Relaxed structures from a DFT study of Ga on Zn's site in ZnO (P63mc)

They can include metastable forms and reference structures, such as a clean host or a free molecule. Learned potentials proposed many of the starting structures, and made any amorphous part.

A periodic cell (GaO70Zn69, charge +1), relaxed in HSE06:
140
Lattice="0 11.2562 -5.221 8.1234 -8.4421 -5.221 -8.1234 -8.4421 -5.221" pbc="T T T"
O 0 -9.38 -13.799
O 0 -3.754 -13.683
Zn 0 -7.481 -13.05
Zn -1.622 -4.689 -13.055
Zn 1.622 -4.689 -13.055
Zn -3.241 -1.882 -13.063
Zn 0 -1.877 -13.056
Zn 3.24 -1.882 -13.063
O 0 -13.131 -11.074
O -1.614 -10.311 -11.087
O 1.614 -10.311 -11.087
O -3.247 -7.499 -11.071
O 0 -7.514 -11.086
O 3.247 -7.499 -11.071
O -1.623 -4.694 -11.071
O 1.623 -4.694 -11.071
O -3.265 -1.88 -11.073
O 0 -1.88 -11.07
O 3.265 -1.88 -11.073
O -4.88 0.933 -11.076
O -1.628 0.932 -11.067
O 1.628 0.932 -11.067
O 4.88 0.933 -11.076
Zn 0 -15.003 -10.444
Zn -1.621 -12.19 -10.445
Zn 1.621 -12.19 -10.445
Zn 0 -9.378 -10.426
Zn -1.622 -6.567 -10.44
Zn 1.622 -6.567 -10.44
Zn -3.242 -3.756 -10.44
Zn 0 -3.754 -10.439
Zn 3.242 -3.756 -10.44
Zn -4.853 -0.925 -10.441
Zn -1.625 -0.944 -10.445
Zn 1.625 -0.944 -10.445
Zn 4.852 -0.925 -10.441
Zn -6.477 1.885 -10.443
Zn -3.246 1.877 -10.448
Zn 0 1.868 -10.446
Zn 3.245 1.877 -10.448
Zn 6.476 1.885 -10.443
O -1.624 -12.192 -8.462
O 1.623 -12.192 -8.462
O -3.246 -9.379 -8.463
O 0 -9.378 -8.452
O 3.245 -9.379 -8.463
O -4.875 -6.562 -8.463
O -1.622 -6.566 -8.457
O 1.622 -6.566 -8.457
O 4.874 -6.562 -8.463
O -3.251 -3.751 -8.457
O 0 -3.752 -8.452
O 3.251 -3.751 -8.457
O -6.503 -3.745 -8.468
O 6.503 -3.745 -8.468
O -4.881 -0.937 -8.466
O -1.628 -0.941 -8.459
O 1.628 -0.941 -8.459
O 4.881 -0.937 -8.466
O -6.503 1.868 -8.469
O -3.252 1.875 -8.462
O 0 1.873 -8.458
O 3.252 1.875 -8.462
O 6.502 1.868 -8.469
O -4.88 4.686 -8.466
O 4.88 4.686 -8.466
O -1.627 4.694 -8.448
O 1.627 4.694 -8.448
Zn -1.629 6.565 -7.871
Zn 1.628 6.565 -7.871
Zn -4.866 -10.315 -7.845
Zn -1.624 -10.319 -7.83
Zn 1.624 -10.319 -7.83
Zn 4.866 -10.315 -7.845
Zn -3.248 -7.501 -7.837
Zn 0 -7.502 -7.824
Zn 3.248 -7.501 -7.837
Zn -4.872 -4.69 -7.834
Zn -1.625 -4.69 -7.83
Zn 1.625 -4.69 -7.83
Zn 4.872 -4.69 -7.834
Zn -6.479 -1.887 -7.83
Zn -3.247 -1.877 -7.831
Zn 0 -1.875 -7.833
Zn 3.246 -1.877 -7.831
Zn 6.479 -1.887 -7.831
Zn -4.87 0.941 -7.831
Zn -1.626 0.936 -7.838
Zn 1.626 0.936 -7.838
Zn 4.87 0.941 -7.831
Zn -3.258 3.75 -7.842
Zn 0 3.744 -7.846
Zn 3.257 3.75 -7.842
O -6.511 -7.519 -5.856
O 6.51 -7.519 -5.856
O -3.244 3.769 -5.852
O 0 3.76 -5.855
O 3.243 3.769 -5.852
O -3.255 -7.505 -5.849
O 0 -7.506 -5.837
O 3.254 -7.505 -5.849
O -4.882 -4.69 -5.849
O -1.628 -4.691 -5.839
O 1.628 -4.691 -5.839
O 4.881 -4.69 -5.849
O -3.256 -1.875 -5.844
O 0 -1.873 -5.841
O 3.255 -1.875 -5.844
O -1.629 0.942 -5.849
O 1.628 0.942 -5.849
O -1.534 6.62 -5.819
O 1.534 6.62 -5.818
O 0 9.274 -5.82
Zn -4.881 -6.568 -5.231
Zn -1.629 -6.57 -5.225
Zn 1.628 -6.57 -5.225
Zn 4.881 -6.568 -5.231
Zn -3.256 -3.753 -5.226
Zn 0 -3.752 -5.236
Zn 3.256 -3.753 -5.225
Zn -4.879 -0.933 -5.225
Zn -1.629 -0.935 -5.228
Zn 1.629 -0.935 -5.228
Zn 4.879 -0.933 -5.225
Zn -3.252 1.882 -5.228
Zn 0 1.872 -5.234
Zn 3.251 1.882 -5.228
Zn -1.623 4.667 -5.222
Zn 1.622 4.667 -5.222
Ga 0 7.504 -5.23
O -3.249 -3.756 -3.228
O 0 -3.752 -3.229
O 3.248 -3.756 -3.228
O -1.622 -0.94 -3.23
O 1.622 -0.94 -3.23
O 0 1.88 -3.247
Zn 0 -1.872 -2.652
Zn -1.625 0.945 -2.625
Zn 1.625 0.945 -2.625
Zn 0 3.748 -2.612

A periodic cell (GaO70Zn69, charge +1), relaxed in DD-r2SCAN (23.1% exact exchange):
140
Lattice="0 11.1744 -5.1763 8.0644 -8.3808 -5.1763 -8.0644 -8.3808 -5.1763" pbc="T T T"
O 0 -9.311 -13.68
O 0 -3.727 -13.566
Zn -3.216 -1.869 -12.952
Zn 3.215 -1.869 -12.952
Zn 0 -7.43 -12.938
Zn -1.61 -4.657 -12.944
Zn 1.609 -4.657 -12.944
Zn 0 -1.864 -12.944
O 0 -13.034 -10.98
O -1.602 -10.235 -10.989
O 1.601 -10.235 -10.989
O 0 -7.46 -10.988
O -3.223 -7.445 -10.976
O 3.222 -7.444 -10.976
O -1.611 -4.661 -10.976
O 1.61 -4.661 -10.976
O -3.241 -1.868 -10.977
O 0 -1.867 -10.974
O 3.24 -1.868 -10.978
O -4.846 0.926 -10.981
O -1.617 0.924 -10.97
O 1.616 0.924 -10.97
O 4.845 0.926 -10.981
Zn -0.001 -14.892 -10.357
Zn -1.609 -12.101 -10.356
Zn 1.608 -12.101 -10.356
Zn 1.609 -6.519 -10.35
Zn -3.217 -3.73 -10.352
Zn 3.216 -3.73 -10.352
Zn -4.818 -0.92 -10.355
Zn -1.614 -0.939 -10.356
Zn 1.613 -0.939 -10.356
Zn 4.818 -0.92 -10.355
Zn -6.433 1.872 -10.357
Zn -3.224 1.863 -10.36
Zn 0 1.854 -10.357
Zn 3.223 1.863 -10.36
Zn 6.432 1.872 -10.357
Zn 0 -9.31 -10.334
Zn -1.61 -6.519 -10.35
Zn 0 -3.728 -10.349
O -1.611 -12.103 -8.388
O 1.61 -12.103 -8.388
O -3.221 -9.31 -8.388
O 0 -9.309 -8.375
O 3.221 -9.31 -8.388
O -4.839 -6.513 -8.39
O -1.61 -6.517 -8.382
O 1.609 -6.517 -8.382
O 4.838 -6.513 -8.39
O -6.457 -3.716 -8.396
O -3.228 -3.723 -8.383
O 0 -3.725 -8.378
O 3.227 -3.723 -8.383
O 6.456 -3.716 -8.396
O -4.847 -0.931 -8.394
O -1.617 -0.934 -8.385
O 1.616 -0.934 -8.385
O 4.846 -0.93 -8.394
O -6.457 1.853 -8.397
O -3.23 1.861 -8.389
O 0 1.858 -8.384
O 3.229 1.861 -8.389
O 6.456 1.853 -8.397
O -4.846 4.651 -8.393
O -1.617 4.66 -8.374
O 1.616 4.66 -8.374
O 4.846 4.651 -8.393
Zn -4.83 -10.239 -7.779
Zn -1.613 -10.244 -7.762
Zn 1.612 -10.244 -7.762
Zn 4.829 -10.239 -7.779
Zn -3.225 -7.446 -7.77
Zn 0 -7.446 -7.755
Zn 3.224 -7.446 -7.77
Zn -4.839 -4.654 -7.769
Zn -1.614 -4.655 -7.761
Zn 1.613 -4.655 -7.761
Zn 4.838 -4.655 -7.769
Zn -6.435 -1.871 -7.763
Zn -3.225 -1.863 -7.764
Zn 0 -1.861 -7.765
Zn 3.224 -1.863 -7.764
Zn 6.434 -1.871 -7.763
Zn -4.836 0.934 -7.765
Zn -1.615 0.929 -7.772
Zn 1.614 0.929 -7.772
Zn 4.835 0.934 -7.765
Zn -3.236 3.722 -7.777
Zn 0 3.717 -7.781
Zn 3.235 3.722 -7.777
Zn -1.619 6.517 -7.803
Zn 1.618 6.517 -7.803
O -6.465 -7.464 -5.807
O -3.232 -7.451 -5.797
O 0 -7.452 -5.783
O 3.231 -7.451 -5.797
O 6.464 -7.464 -5.807
O -4.847 -4.655 -5.799
O -1.617 -4.656 -5.785
O 1.616 -4.656 -5.785
O 4.846 -4.655 -5.799
O -3.233 -1.861 -5.793
O 0 -1.859 -5.788
O 3.232 -1.861 -5.793
O -1.618 0.936 -5.798
O 1.617 0.936 -5.798
O -3.222 3.742 -5.802
O 0 3.735 -5.805
O 3.221 3.742 -5.802
O -1.524 6.572 -5.769
O 1.523 6.572 -5.769
O 0 9.208 -5.771
Zn -4.847 -6.52 -5.189
Zn -1.618 -6.523 -5.18
Zn 1.617 -6.523 -5.18
Zn 4.846 -6.52 -5.188
Zn -3.234 -3.725 -5.181
Zn 0 -3.724 -5.189
Zn 3.233 -3.725 -5.181
Zn -4.845 -0.925 -5.181
Zn -1.618 -0.927 -5.184
Zn 1.618 -0.927 -5.184
Zn 4.844 -0.925 -5.181
Zn -3.23 1.869 -5.185
Zn 0 1.86 -5.192
Zn 3.229 1.869 -5.185
Zn -1.613 4.635 -5.181
Zn 1.612 4.635 -5.181
Ga 0 7.45 -5.188
O -3.227 -3.728 -3.199
O -0.001 -3.725 -3.197
O 3.226 -3.728 -3.199
O -1.611 -0.932 -3.201
O 1.61 -0.932 -3.201
O 0 1.868 -3.22
Zn 0 -1.857 -2.629
Zn -1.614 0.94 -2.605
Zn 1.613 0.94 -2.605
Zn 0 3.722 -2.593

A periodic cell (GaO70Zn69, charge +1), relaxed in r2SCAN:
140
Lattice="0 11.2083 -5.2113 8.0889 -8.4062 -5.2113 -8.0889 -8.4062 -5.2113" pbc="T T T"
O 0 -9.34 -13.77
O -0.001 -3.738 -13.661
Zn 0 -7.451 -13.022
Zn -1.615 -4.671 -13.029
Zn 1.614 -4.671 -13.029
Zn -3.225 -1.875 -13.037
Zn -0.001 -1.869 -13.029
Zn 3.224 -1.875 -13.037
O -0.001 -13.074 -11.057
O -1.607 -10.266 -11.066
O 1.607 -10.266 -11.066
O -3.233 -7.467 -11.053
O 0 -7.483 -11.065
O 3.232 -7.467 -11.053
O -1.616 -4.675 -11.053
O 1.615 -4.675 -11.053
O -3.25 -1.874 -11.055
O 0 -1.873 -11.051
O 3.249 -1.874 -11.055
O -4.86 0.929 -11.058
O 4.859 0.929 -11.058
O -1.622 0.927 -11.048
O 1.621 0.927 -11.048
Zn -0.001 -14.937 -10.423
Zn -1.615 -12.137 -10.423
Zn 1.613 -12.138 -10.423
Zn 0 -9.338 -10.402
Zn -1.615 -6.539 -10.417
Zn 1.614 -6.539 -10.417
Zn -3.226 -3.742 -10.418
Zn -0.001 -3.739 -10.416
Zn 3.225 -3.742 -10.418
Zn -4.831 -0.923 -10.421
Zn -1.619 -0.942 -10.423
Zn 1.618 -0.942 -10.423
Zn 4.83 -0.923 -10.421
Zn -6.451 1.879 -10.424
Zn -3.234 1.868 -10.428
Zn -0.001 1.859 -10.424
Zn 3.233 1.868 -10.428
Zn 6.45 1.879 -10.424
O 4.853 -6.533 -8.45
O -6.476 -3.728 -8.455
O 6.475 -3.728 -8.456
O -4.861 -0.933 -8.453
O 4.86 -0.933 -8.453
O -6.476 1.86 -8.456
O 6.475 1.859 -8.456
O -4.861 4.666 -8.454
O 4.86 4.666 -8.453
O -1.616 -12.139 -8.448
O 1.615 -12.14 -8.448
O -3.231 -9.337 -8.449
O 0 -9.337 -8.436
O 3.23 -9.337 -8.449
O -4.853 -6.533 -8.45
O -1.615 -6.537 -8.442
O 1.614 -6.536 -8.442
O -3.237 -3.735 -8.442
O 0 -3.736 -8.438
O 3.236 -3.735 -8.442
O -1.621 -0.937 -8.445
O 1.621 -0.937 -8.445
O -3.239 1.867 -8.449
O 0 1.864 -8.445
O 3.238 1.867 -8.449
O -1.621 4.673 -8.434
O 1.621 4.673 -8.434
Zn -1.625 6.536 -7.853
Zn 1.623 6.536 -7.852
Zn -4.844 -10.27 -7.829
Zn -1.618 -10.275 -7.812
Zn 1.617 -10.275 -7.812
Zn 4.844 -10.27 -7.829
Zn -3.235 -7.468 -7.82
Zn 0 -7.469 -7.805
Zn 3.234 -7.468 -7.82
Zn -4.853 -4.668 -7.818
Zn -1.618 -4.669 -7.811
Zn 1.617 -4.669 -7.811
Zn 4.852 -4.668 -7.818
Zn -6.454 -1.877 -7.812
Zn -3.235 -1.869 -7.813
Zn 0 -1.867 -7.814
Zn 3.234 -1.869 -7.813
Zn 6.453 -1.877 -7.812
Zn -4.851 0.937 -7.815
Zn -1.62 0.931 -7.822
Zn 1.619 0.931 -7.822
Zn 4.85 0.937 -7.815
Zn -3.246 3.733 -7.827
Zn -0.001 3.728 -7.83
Zn 3.245 3.733 -7.827
O -6.484 -7.485 -5.849
O -3.242 -7.473 -5.84
O 0 -7.475 -5.826
O 3.241 -7.473 -5.84
O 6.483 -7.485 -5.849
O -4.862 -4.669 -5.841
O -1.621 -4.671 -5.828
O 1.62 -4.671 -5.828
O 4.861 -4.669 -5.841
O -3.242 -1.867 -5.835
O 0 -1.865 -5.831
O 3.242 -1.867 -5.835
O -1.623 0.938 -5.841
O 1.622 0.938 -5.841
O 0 3.746 -5.848
O -3.233 3.753 -5.845
O 3.232 3.753 -5.845
O -1.534 6.589 -5.812
O 1.533 6.588 -5.812
O 0 9.242 -5.814
Zn -4.862 -6.54 -5.221
Zn -1.623 -6.543 -5.212
Zn 1.622 -6.543 -5.212
Zn 4.861 -6.54 -5.221
Zn -3.243 -3.737 -5.213
Zn -0.001 -3.735 -5.22
Zn 3.242 -3.737 -5.212
Zn -4.859 -0.928 -5.213
Zn -1.623 -0.93 -5.216
Zn 1.622 -0.93 -5.216
Zn 4.858 -0.928 -5.213
Zn -3.239 1.875 -5.217
Zn 0 1.866 -5.224
Zn 3.238 1.875 -5.217
Zn -1.619 4.648 -5.212
Zn 1.618 4.647 -5.212
Ga 0 7.473 -5.221
O -3.238 -3.739 -3.224
O -0.001 -3.736 -3.222
O 3.237 -3.739 -3.224
O -1.617 -0.934 -3.227
O 1.616 -0.934 -3.226
O 0 1.874 -3.245
Zn 0 -1.861 -2.643
Zn -1.619 0.943 -2.62
Zn 1.618 0.943 -2.619
Zn -0.001 3.733 -2.607
